Relaxed structures from a DFT study of a Si dangling bond (backed by two O and one Si) near the interface of SiO2 on Si(001) (model 2)

They can include metastable forms and reference structures, such as a clean host or a free molecule. Learned potentials proposed many of the starting structures, and made any amorphous part.

A reaction's end (H7O85Si167, net moment 1 μB), relaxed in r2SCAN:
259
Lattice="12.1738 0 0 0 12.1738 0 0.0833 -0.0539 29.9199" pbc="T T T"
H 12.114 8.172 0.048
Si 9.067 6.947 0.213
Si 7.03 10.748 0.543
Si 4.105 5.245 0.671
O 7.851 7.934 0.658
Si 0.935 0.408 0.818
O 8.598 5.57 0.92
H 3.525 1.229 1.099
Si 10.064 3.01 1.088
O 3.857 6.796 1.056
Si 11.164 7.752 1.093
O 2.045 11.42 1.138
Si 4.91 1.757 1.216
Si 0.025 4.098 1.22
Si 10.911 11.643 1.256
Si 7.316 8.838 1.942
O 2.986 9.099 1.879
Si 6.144 0.052 2.215
Si 8.734 4.589 2.23
Si 1.136 2.334 2.296
Si 4.736 3.754 2.37
Si 3.539 7.65 2.415
Si 9.921 1.151 2.477
Si 12.057 6.067 2.465
Si 10.994 9.655 2.463
Si 2.513 10.562 2.454
Si 6.74 4.27 3.533
Si 5.588 7.998 3.506
Si 7.93 0.66 3.634
Si 9.032 9.186 3.62
Si 4.351 11.495 3.617
Si 2.958 3.001 3.683
Si 1.798 6.675 3.708
Si 10.272 5.457 3.819
Si 0.637 10.221 3.829
Si 11.647 1.81 3.873
Si 6.13 6.123 4.894
Si 3.679 1.161 4.979
Si 7.308 2.476 4.989
Si 9.641 7.347 5.045
Si 4.939 9.711 5.016
Si 8.492 10.992 5.017
Si 2.393 4.835 5.053
Si 0.049 12.104 5.131
Si 10.971 3.654 5.158
Si 1.222 8.429 5.172
Si 4.293 5.477 6.31
Si 1.895 0.559 6.422
Si 5.488 1.827 6.353
Si 9.113 3.03 6.427
Si 7.858 6.699 6.404
Si 11.502 7.884 6.438
Si 3.105 9.092 6.406
Si 6.706 10.358 6.405
Si 10.335 11.537 6.406
Si 0.617 4.266 6.487
Si 6.098 0.009 7.743
Si 4.883 3.658 7.721
Si 3.681 7.267 7.749
Si 9.74 1.191 7.766
Si 1.252 2.394 7.774
Si 8.505 4.869 7.767
Si 12.146 6.085 7.821
Si 7.281 8.528 7.769
Si 10.939 9.725 7.783
Si 2.485 10.917 7.778
Si 7.922 0.579 9.118
Si 11.586 1.775 9.123
Si 3.07 3.035 9.12
Si 6.691 4.245 9.13
Si 1.837 6.71 9.127
Si 5.467 7.913 9.135
Si 9.11 9.116 9.127
Si 0.622 10.329 9.117
Si 4.295 11.568 9.126
Si 10.323 5.456 9.16
Si 3.672 1.201 10.497
Si 7.291 2.385 10.472
Si 10.948 3.596 10.472
Si 2.447 4.868 10.464
Si 6.103 6.095 10.479
Si 9.729 7.313 10.494
Si 1.227 8.533 10.51
Si 4.874 9.752 10.493
Si 8.529 10.942 10.494
Si 12.197 12.129 10.516
Si 9.12 2.958 11.82
Si 0.605 4.245 11.799
Si 4.28 5.475 11.821
Si 6.699 10.359 11.848
Si 1.863 0.559 11.878
Si 5.487 1.791 11.875
Si 7.915 6.725 11.856
Si 11.547 7.936 11.859
Si 3.047 9.181 11.866
Si 10.364 11.501 11.872
Si 1.259 2.433 13.145
Si 8.506 4.821 13.1
Si 12.117 6.067 13.137
Si 3.694 7.328 13.141
Si 9.717 1.133 13.213
Si 4.911 3.66 13.191
Si 7.356 8.595 13.228
Si 10.983 9.716 13.325
Si 2.434 10.939 13.348
Si 6.038 12.118 13.267
Si 1.808 6.725 14.374
Si 11.602 1.797 14.455
Si 3.09 3.029 14.513
Si 6.744 4.28 14.541
Si 10.265 5.434 14.478
Si 5.525 7.931 14.513
Si 7.872 0.517 14.6
Si 9.152 9.136 14.71
Si 0.606 10.34 14.765
Si 4.271 11.493 14.755
Si 2.522 4.965 15.7
Si 7.399 2.445 15.847
Si 10.959 3.6 15.782
Si 6.349 6.2 15.845
Si 9.405 7.102 15.902
Si 12.159 0.139 16.015
Si 3.673 1.268 15.976
Si 1.177 8.342 15.959
Si 4.851 9.546 16.104
Si 8.52 10.978 16.141
O 7.853 6.685 16.506
Si 0.587 4.49 16.958
Si 4.212 6.014 17.02
Si 11.499 7.296 17.096
Si 10.107 0.275 17.246
Si 5.572 1.991 17.196
Si 9.344 2.598 17.174
Si 3.213 8.203 17.274
Si 1.794 0.914 17.351
Si 6.749 9.971 17.514
O 12.121 5.87 17.62
O 5.294 3.304 18.116
O 6.089 0.867 18.276
H 2.145 11.966 18.259
Si 1.439 3.004 18.511
O 11.352 8.142 18.486
O 9.12 3.375 18.64
Si 4.246 4.394 18.697
O 2.999 8.529 18.887
Si 6 11.618 18.988
O 2.863 3.615 19.062
Si 7.32 8.305 19.194
O 9.841 10.157 19.237
O 8.854 7.812 19.42
Si 10.477 11.646 19.398
O 6.284 7.109 19.507
Si 10.267 8.64 19.534
O 4.529 11.402 19.624
O 0.449 2.898 19.801
O 12.04 11.636 19.876
O 4.875 4.922 20.104
Si 8.885 3.211 20.228
O 7.058 11.644 20.304
O 7.852 1.978 20.478
Si 2.941 8.332 20.487
Si 5.373 6.346 20.648
O 9.632 0.069 20.666
O 7.074 9.232 20.728
H 7.133 10.283 20.697
O 2.312 0.032 20.812
Si 8.127 0.502 21.041
O 10.277 2.858 20.967
O 8.226 4.497 20.968
O 4.092 7.281 20.983
O 1.453 7.906 20.953
O 10.971 8.624 20.976
Si 3.64 11.283 20.972
Si 11.867 2.724 21.204
O 3.256 9.74 21.203
Si 0.734 12.08 21.184
H 7.299 8.842 21.584
Si 12.204 7.881 21.726
O 0.126 1.276 21.78
O 11.727 6.342 21.793
O 6.328 6.023 21.93
O 4.565 11.725 22.216
O 0.099 3.815 22.306
Si 7.34 4.791 22.308
O 0.664 10.941 22.302
H 7.917 0.366 22.483
O 6.579 3.424 22.751
Si 12.014 5.262 22.95
O 0.105 8.6 23.186
O 8.257 5.236 23.57
Si 12.223 10.178 23.569
O 4.965 1.575 23.748
O 1.162 5.766 23.704
Si 4.594 0.011 23.765
O 10.71 10.728 23.78
O 10.818 5.303 24.019
Si 6.111 2.643 24.1
O 3.136 11.908 24.406
Si 9.428 4.788 24.613
O 5.714 11.385 24.597
O 9.542 3.172 24.707
O 8.204 10.634 24.736
O 7.332 1.844 24.818
O 6.338 8.871 24.927
O 0.965 10.472 24.876
O 3.245 5.226 25.008
O 5.62 6.348 24.952
Si 9.726 11.089 25.019
O 5.492 3.742 25.091
O 9.663 0.532 25.209
Si 1.658 5.399 25.185
Si 6.729 10.387 25.341
Si 8.837 1.912 25.435
Si 4.747 5.099 25.507
Si 2.387 10.972 25.489
O 0.982 3.973 25.599
Si 6.058 7.599 25.877
O 3.326 9.71 25.866
O 9.199 5.452 26.071
O 1.278 6.623 26.18
O 10.294 10.17 26.215
O 2.927 2.474 26.546
O 7.393 7.251 26.715
O 0.462 1.554 26.806
Si 1.385 2.91 26.766
O 4.865 7.916 26.916
O 2.154 11.753 26.878
O 8.782 2.229 27.012
O 6.674 10.534 26.964
O 4.732 5.169 27.12
H 3.625 2.625 27.193
Si 8.28 6.024 27.28
Si 3.736 9.002 27.277
O 12.018 8.502 27.479
Si 1.093 7.43 27.578
Si 11.124 9.871 27.565
Si 0.903 0.229 27.668
O 7.301 4.815 27.754
O 12.002 11.21 27.824
O 2.428 8.3 27.909
O 5.428 2.918 28.076
O 1.141 3.693 28.14
O 5.521 0.297 28.246
Si 5.769 4.51 28.159
O 4.423 10.061 28.303
Si 5.843 10.869 28.357
O 9.278 0.149 28.485
Si 8.882 1.72 28.532
O 9.156 6.59 28.519
O 0.927 6.277 28.718
O 10.002 9.786 28.752
Si 5.866 1.675 29.04
O 1.273 0.736 29.161
O 7.46 1.834 29.284
Si 1.313 4.786 29.299
O 9.888 2.645 29.391
O 5.494 5.128 29.615
Si 9.392 11.094 29.584
O 2.888 4.72 29.736

A reaction's end (H7O85Si167, net moment 1 μB), relaxed in r2SCAN:
259
Lattice="12.1738 0 0 0 12.1738 0 0.0833 -0.0539 29.9199" pbc="T T T"
H 12.131 8.184 0.056
Si 9.073 6.943 0.202
Si 7.025 10.739 0.547
Si 4.115 5.246 0.662
O 7.856 7.924 0.662
Si 0.928 0.405 0.83
O 8.615 5.566 0.92
O 3.883 6.8 1.048
H 3.525 1.228 1.124
Si 10.069 3.003 1.103
Si 11.169 7.751 1.086
O 2.047 11.421 1.134
Si 4.911 1.756 1.218
Si 0.031 4.089 1.223
Si 10.906 11.637 1.266
Si 7.322 8.833 1.94
O 2.997 9.099 1.875
Si 6.151 0.052 2.212
Si 8.742 4.59 2.231
Si 1.14 2.331 2.304
Si 4.744 3.757 2.365
Si 3.551 7.649 2.404
Si 2.52 10.563 2.444
Si 9.927 1.145 2.492
Si 12.063 6.066 2.458
Si 10.998 9.647 2.465
Si 6.746 4.271 3.53
Si 5.595 7.997 3.502
Si 7.933 0.659 3.636
Si 9.037 9.183 3.618
Si 4.359 11.494 3.61
Si 2.967 3.004 3.678
Si 1.806 6.675 3.693
Si 10.282 5.459 3.817
Si 0.645 10.222 3.819
Si 11.655 1.811 3.88
Si 6.139 6.124 4.891
Si 3.69 1.162 4.971
Si 7.317 2.478 4.987
Si 2.403 4.84 5.044
Si 9.649 7.349 5.041
Si 4.95 9.713 5.01
Si 8.5 10.99 5.013
Si 0.062 12.103 5.126
Si 10.981 3.658 5.156
Si 1.237 8.431 5.157
Si 5.498 1.829 6.346
Si 4.302 5.479 6.302
Si 1.909 0.561 6.411
Si 9.123 3.033 6.421
Si 7.866 6.702 6.399
Si 11.516 7.892 6.42
Si 3.116 9.093 6.396
Si 6.714 10.358 6.401
Si 10.346 11.537 6.395
Si 0.63 4.273 6.479
Si 6.109 0.011 7.734
Si 4.894 3.66 7.71
Si 3.697 7.272 7.738
Si 9.752 1.19 7.754
Si 1.267 2.398 7.76
Si 8.513 4.874 7.758
Si 12.162 6.099 7.802
Si 7.292 8.53 7.763
Si 10.954 9.729 7.772
Si 2.502 10.919 7.767
Si 7.934 0.586 9.105
Si 11.603 1.773 9.104
Si 3.082 3.037 9.108
Si 6.7 4.252 9.118
Si 10.339 5.474 9.133
Si 1.851 6.715 9.111
Si 5.479 7.918 9.128
Si 9.124 9.123 9.114
Si 0.64 10.332 9.103
Si 4.308 11.57 9.118
Si 10.974 3.611 10.425
Si 2.461 4.875 10.447
Si 3.683 1.204 10.486
Si 7.303 2.394 10.457
Si 6.117 6.101 10.472
Si 9.745 7.323 10.477
Si 1.248 8.537 10.495
Si 4.889 9.757 10.491
Si 8.542 10.947 10.481
Si 0.045 12.13 10.501
Si 9.148 2.999 11.766
Si 0.621 4.239 11.769
Si 4.293 5.477 11.81
Si 7.93 6.745 11.842
Si 11.568 7.939 11.836
Si 6.716 10.372 11.841
Si 1.882 0.556 11.875
Si 5.498 1.79 11.862
Si 3.064 9.18 11.864
Si 10.38 11.509 11.854
Si 9.758 1.187 13.143
Si 1.276 2.436 13.132
Si 8.525 4.842 13.072
Si 12.137 6.059 13.1
Si 3.707 7.326 13.135
Si 4.918 3.654 13.174
Si 7.366 8.607 13.223
Si 10.994 9.723 13.303
Si 6.059 12.13 13.262
Si 2.463 10.934 13.355
Si 11.619 1.807 14.436
Si 1.816 6.697 14.351
Si 7.925 0.606 14.517
Si 3.106 3.012 14.506
Si 6.765 4.284 14.502
Si 10.288 5.45 14.451
Si 5.537 7.941 14.514
Si 9.153 9.172 14.705
Si 0.609 10.336 14.749
Si 4.308 11.478 14.772
Si 2.55 4.95 15.694
Si 7.429 2.485 15.832
Si 10.983 3.619 15.757
Si 6.367 6.187 15.815
Si 9.408 7.117 15.887
Si 1.119 8.3 15.915
Si 12.181 0.147 15.995
Si 3.707 1.259 15.976
Si 8.648 11.134 15.997
Si 4.805 9.493 16.128
O 7.877 6.644 16.437
Si 0.611 4.471 16.958
Si 4.246 5.955 17.044
Si 11.488 7.271 17.129
Si 5.63 1.939 17.192
Si 9.37 2.647 17.183
Si 3.123 8.119 17.236
Si 10.155 0.327 17.252
Si 1.818 0.878 17.331
O 12.128 5.841 17.618
O 6.239 0.705 18.062
Si 6.154 9.596 18.107
O 5.329 3.19 18.199
H 2.138 11.911 18.228
Si 1.433 2.944 18.499
O 11.386 8.12 18.505
O 9.137 3.439 18.632
Si 4.266 4.302 18.727
O 2.763 8.362 18.821
O 2.862 3.542 19.023
H 5.023 9.114 18.975
Si 5.986 11.663 19.097
O 9.882 10.153 19.172
O 8.929 7.764 19.434
Si 10.47 11.643 19.402
Si 10.288 8.646 19.547
O 6.438 6.809 19.597
Si 7.343 8.171 19.563
O 4.473 11.848 19.668
O 0.445 2.824 19.782
O 12.03 11.652 19.894
Si 8.881 3.264 20.229
O 4.777 4.851 20.162
O 7.024 11.761 20.33
Si 2.943 8.335 20.431
O 7.885 2.019 20.454
O 9.627 0.096 20.636
Si 5.358 6.261 20.688
O 2.25 0.106 20.874
O 4.122 7.301 20.896
O 3.295 9.817 20.938
Si 8.116 0.527 21.036
O 10.285 2.956 20.964
O 8.192 4.528 20.986
O 11.038 8.692 20.97
O 7.133 8.965 20.979
Si 3.609 11.394 20.95
O 1.512 7.944 21.076
Si 11.86 2.738 21.2
Si 0.682 12.103 21.226
O 12.216 1.289 21.82
O 11.726 6.384 21.8
Si 12.223 7.921 21.76
H 7.282 8.508 21.812
O 6.197 5.903 22.043
O 0.159 3.855 22.251
Si 7.305 4.744 22.342
O 0.642 10.957 22.342
O 4.47 11.67 22.282
H 7.979 0.461 22.493
O 6.628 3.33 22.774
Si 12.012 5.275 22.928
O 0.077 8.613 23.237
O 8.22 5.216 23.6
Si 12.197 10.192 23.606
O 1.136 5.78 23.726
Si 4.552 -0.01 23.806
O 4.943 1.55 23.777
O 10.687 10.744 23.812
O 10.797 5.253 23.976
Si 6.104 2.599 24.123
O 3.102 11.925 24.481
Si 9.414 4.766 24.608
O 9.51 3.151 24.722
O 5.668 11.375 24.654
O 8.18 10.64 24.771
O 7.299 1.808 24.895
O 6.318 8.862 24.949
O 0.933 10.48 24.924
O 3.224 5.203 25.019
O 5.592 6.347 24.966
Si 9.701 11.085 25.046
O 5.484 3.738 25.076
Si 1.639 5.393 25.195
O 9.651 0.523 25.268
Si 6.705 10.378 25.358
Si 8.816 1.898 25.468
Si 4.732 5.085 25.501
Si 2.36 10.964 25.535
O 0.96 3.967 25.612
Si 6.041 7.59 25.891
O 3.296 9.694 25.9
O 9.216 5.447 26.068
O 1.273 6.612 26.202
O 10.272 10.153 26.239
O 2.912 2.444 26.538
O 7.383 7.234 26.718
O 0.448 1.544 26.817
Si 1.377 2.897 26.764
O 4.859 7.905 26.947
O 2.135 11.726 26.939
O 8.782 2.24 27.044
O 6.663 10.509 26.99
O 4.725 5.145 27.118
H 3.62 2.624 27.165
Si 8.284 6.012 27.267
Si 3.724 8.986 27.303
O 12.013 8.498 27.502
Si 1.084 7.421 27.596
Si 11.109 9.862 27.58
Si 0.877 0.225 27.689
O 7.308 4.801 27.748
O 2.421 8.278 27.947
O 11.97 11.211 27.857
O 5.439 2.902 28.072
O 1.159 3.677 28.147
Si 5.774 4.495 28.146
O 5.514 0.281 28.267
O 4.409 10.047 28.334
Si 5.829 10.852 28.368
O 9.273 0.142 28.503
O 9.156 6.582 28.514
Si 8.878 1.714 28.551
O 0.906 6.264 28.734
O 9.993 9.771 28.777
Si 5.866 1.665 29.043
O 1.239 0.751 29.18
O 7.458 1.818 29.311
Si 1.313 4.776 29.299
O 9.887 2.633 29.415
O 5.5 5.112 29.606
Si 9.386 11.085 29.594
O 2.885 4.724 29.753

A reaction's end (H7O85Si167, net moment 1 μB), relaxed in r2SCAN:
259
Lattice="12.1738 0 0 0 12.1738 0 0.0833 -0.0539 29.9199" pbc="T T T"
H 12.145 8.194 0.073
Si 9.087 6.971 0.209
Si 7.02 10.757 0.537
Si 4.085 5.245 0.661
O 7.864 7.952 0.656
Si 0.93 0.418 0.812
O 8.615 5.596 0.925
O 3.834 6.797 1.049
H 3.521 1.239 1.113
Si 10.05 3.021 1.094
Si 11.176 7.773 1.1
O 2.037 11.431 1.145
Si 4.906 1.767 1.215
Si 0.007 4.117 1.237
Si 10.904 11.655 1.258
Si 7.316 8.851 1.935
O 2.977 9.106 1.883
Si 6.14 0.061 2.21
Si 8.728 4.608 2.228
Si 1.125 2.346 2.293
Si 4.729 3.765 2.366
Si 3.53 7.653 2.408
Si 9.914 1.16 2.482
Si 12.047 6.084 2.481
Si 10.991 9.67 2.47
Si 2.507 10.57 2.454
Si 6.732 4.284 3.529
Si 5.582 8.003 3.496
Si 7.923 0.668 3.634
Si 9.027 9.196 3.621
Si 4.348 11.502 3.613
Si 2.95 3.011 3.677
Si 1.793 6.684 3.712
Si 10.262 5.468 3.828
Si 0.633 10.232 3.832
Si 11.642 1.82 3.874
Si 6.122 6.133 4.894
Si 3.672 1.17 4.974
Si 7.303 2.487 4.986
Si 9.63 7.359 5.049
Si 4.934 9.716 5.01
Si 8.486 11.001 5.017
Si 2.388 4.843 5.053
Si 0.044 12.115 5.131
Si 10.967 3.662 5.158
Si 1.217 8.438 5.172
Si 5.483 1.836 6.347
Si 4.287 5.484 6.309
Si 1.891 0.569 6.419
Si 9.106 3.038 6.425
Si 7.848 6.709 6.406
Si 11.495 7.893 6.435
Si 3.1 9.099 6.404
Si 6.698 10.362 6.402
Si 10.33 11.545 6.403
Si 0.613 4.275 6.487
Si 6.091 0.016 7.736
Si 4.879 3.663 7.716
Si 3.676 7.276 7.747
Si 9.733 1.198 7.762
Si 1.247 2.404 7.773
Si 8.496 4.877 7.764
Si 12.138 6.093 7.819
Si 7.273 8.536 7.77
Si 10.933 9.734 7.782
Si 2.481 10.925 7.775
Si 7.916 0.586 9.111
Si 11.581 1.78 9.118
Si 3.065 3.042 9.117
Si 6.685 4.252 9.126
Si 1.829 6.718 9.123
Si 5.46 7.92 9.135
Si 9.104 9.123 9.126
Si 0.618 10.336 9.114
Si 4.29 11.576 9.121
Si 10.315 5.463 9.155
Si 3.667 1.207 10.494
Si 7.285 2.391 10.467
Si 10.941 3.6 10.465
Si 2.44 4.877 10.459
Si 6.096 6.101 10.477
Si 9.723 7.319 10.49
Si 1.223 8.539 10.507
Si 4.867 9.761 10.493
Si 8.523 10.948 10.492
Si 12.193 12.136 10.512
Si 9.114 2.959 11.815
Si 0.6 4.249 11.789
Si 4.272 5.485 11.819
Si 6.694 10.37 11.846
Si 1.86 0.566 11.875
Si 5.482 1.794 11.871
Si 7.909 6.732 11.852
Si 11.542 7.94 11.853
Si 3.042 9.188 11.868
Si 10.361 11.505 11.871
Si 1.25 2.44 13.14
Si 8.498 4.825 13.09
Si 12.122 6.071 13.128
Si 3.688 7.338 13.143
Si 9.71 1.134 13.214
Si 4.899 3.659 13.18
Si 7.349 8.601 13.222
Si 10.977 9.722 13.323
Si 6.033 12.128 13.268
Si 2.431 10.946 13.352
Si 11.601 1.792 14.45
Si 1.801 6.734 14.377
Si 3.079 3.039 14.507
Si 6.74 4.268 14.527
Si 10.269 5.427 14.46
Si 5.518 7.959 14.516
Si 7.87 0.513 14.605
Si 9.134 9.163 14.706
Si 0.598 10.345 14.765
Si 4.269 11.5 14.756
Si 2.536 4.982 15.699
Si 7.402 2.446 15.85
Si 10.977 3.602 15.77
Si 6.35 6.199 15.819
Si 9.4 7.109 15.869
Si 12.146 0.14 16.018
Si 3.666 1.282 15.967
Si 1.159 8.346 15.966
Si 4.863 9.568 16.125
Si 8.483 10.975 16.168
O 7.866 6.652 16.435
Si 0.601 4.493 16.962
Si 4.221 6.026 17.037
Si 11.482 7.297 17.123
Si 5.57 1.99 17.195
Si 9.36 2.609 17.176
Si 10.099 0.269 17.254
Si 1.788 0.907 17.344
Si 3.209 8.219 17.285
O 12.114 5.864 17.615
Si 6.749 9.94 17.571
O 5.316 3.326 18.087
O 6.051 0.848 18.243
H 2.152 11.953 18.239
Si 1.447 2.993 18.511
O 11.323 8.137 18.498
O 9.168 3.412 18.622
Si 4.261 4.39 18.707
O 2.994 8.537 18.886
O 2.884 3.588 19.027
Si 6.015 11.614 19.015
O 9.855 10.168 19.24
O 6.286 7.017 19.444
O 8.831 7.825 19.395
Si 7.263 8.326 19.354
Si 10.474 11.654 19.416
Si 10.226 8.638 19.552
O 4.524 11.402 19.618
O 0.474 2.909 19.806
O 12.046 11.663 19.864
O 4.853 4.909 20.117
Si 8.917 3.244 20.217
O 7.055 11.723 20.287
O 7.883 2.02 20.433
Si 2.951 8.326 20.494
Si 5.391 6.343 20.64
O 9.638 0.106 20.663
O 2.32 0.029 20.803
O 6.896 9.078 20.753
O 1.454 7.9 20.942
H 7.096 10.018 20.855
Si 8.117 0.537 21.017
O 10.306 2.883 20.956
O 8.269 4.531 20.958
O 4.09 7.265 20.963
O 10.973 8.618 20.975
Si 3.649 11.274 20.969
Si 11.888 2.732 21.212
O 3.243 9.738 21.205
Si 0.745 12.085 21.177
Si 12.208 7.882 21.72
O 0.144 1.282 21.781
O 11.748 6.338 21.803
O 6.311 5.979 21.933
O 4.555 11.72 22.222
O 0.123 3.815 22.318
Si 7.366 4.795 22.294
O 0.659 10.944 22.29
H 7.923 0.449 22.466
O 6.645 3.395 22.724
Si 12.037 5.263 22.961
O 0.116 8.602 23.181
O 8.273 5.231 23.572
Si 12.225 10.18 23.56
O 4.988 1.573 23.733
O 1.193 5.748 23.716
Si 4.599 0.011 23.764
O 10.717 10.734 23.785
O 10.843 5.305 24.034
Si 6.145 2.634 24.066
O 3.14 11.929 24.419
Si 9.444 4.797 24.612
O 5.703 11.393 24.621
O 9.561 3.182 24.724
O 7.349 1.844 24.824
O 8.209 10.682 24.755
O 5.649 6.375 24.906
O 0.968 10.48 24.867
O 5.51 3.752 25.032
O 3.272 5.253 25.038
O 6.367 8.886 24.962
Si 9.736 11.106 25.018
O 9.698 0.549 25.223
Si 1.68 5.416 25.208
Si 6.739 10.407 25.347
Si 8.854 1.918 25.437
Si 4.799 5.117 25.458
Si 2.388 10.977 25.482
O 1.01 3.993 25.647
Si 6.068 7.602 25.873
O 3.32 9.71 25.861
O 9.21 5.462 26.074
O 1.239 6.664 26.154
O 10.295 10.184 26.222
O 2.909 2.455 26.671
O 7.372 7.221 26.749
O 0.459 1.551 26.802
Si 1.367 2.918 26.813
O 4.853 7.902 26.898
O 2.148 11.741 26.883
O 8.778 2.233 27.018
O 6.685 10.559 26.978
O 4.869 5.186 27.073
H 3.628 2.724 27.252
Si 8.308 6.025 27.294
Si 3.732 8.993 27.263
H 2.822 5.295 27.482
O 12.01 8.518 27.497
Si 1.078 7.441 27.571
Si 11.117 9.885 27.569
Si 0.903 0.23 27.665
O 7.381 4.799 27.838
O 11.995 11.22 27.846
O 2.425 8.291 27.909
O 5.453 2.929 28.077
O 1.029 3.657 28.2
Si 5.83 4.511 28.164
O 5.492 0.298 28.263
O 4.423 10.046 28.298
Si 5.831 10.872 28.349
O 9.288 0.158 28.493
Si 8.879 1.726 28.533
O 9.193 6.62 28.519
O 0.885 6.286 28.716
O 9.996 9.793 28.761
Si 5.862 1.675 29.039
O 1.273 0.741 29.161
O 7.457 1.814 29.294
Si 1.273 4.797 29.302
O 9.873 2.657 29.403
O 5.468 5.135 29.601
Si 9.387 11.101 29.584
O 2.848 4.703 29.765
